Relaxed surfaces of Th2Ru2In (Cmmm)

Miller indices refer to the conventional cell with roughly a = 4.0 Å, b = 15.1 Å, c = 3.8 Å. A slab's termination, or an adsorbate's site, needn't be the most stable one. Unless it was free, the lattice is the bulk crystal's, which may come from another functional.

A (010) slab (1 In, 2 Ru and 2 Th atoms), relaxed in RPBE with the first 3 atoms held:
5
Lattice="3.8819 0 0 0 4.0171 0 0 0 21.139" pbc="T T F"
Th 0 0 6.608
Ru 1.941 2.009 7.154
Ru 1.941 0 9.305
Th 0 2.009 9.786
In 1.941 0 12.161

A (010) slab with N added as an adsorbate (2 In, 1 N, 4 Ru and 4 Th atoms), relaxed in RPBE with the first 6 atoms held:
11
Lattice="3.8819 4.0171 0 -3.8819 4.0171 0 0 0 21.139" pbc="T T F"
In -1.941 4.017 6.49
In 1.941 4.017 6.49
Th 0 2.009 8.904
Th 0 6.026 8.904
Ru -1.941 4.017 9.334
Ru 1.941 4.017 9.334
Ru -1.941 2.222 11.361
Ru -1.94 5.772 11.38
Th -0.155 0.21 12.22
Th 0.156 4.228 12.22
N 1.942 3.182 12.993

A (010) slab with N added as an adsorbate (2 In, 1 N, 4 Ru and 4 Th atoms), relaxed in RPBE with the first 6 atoms held:
11
Lattice="3.8819 4.0171 0 -3.8819 4.0171 0 0 0 21.139" pbc="T T F"
In -1.941 4.017 6.49
In 1.941 4.017 6.49
Th 0 2.009 8.904
Th 0 6.026 8.904
Ru -1.941 4.017 9.334
Ru 1.941 4.017 9.334
N 0 2.01 11.334
Ru -1.606 6.026 11.383
Ru 1.606 6.026 11.383
Th 0 4.055 12.263
Th 0 7.997 12.261
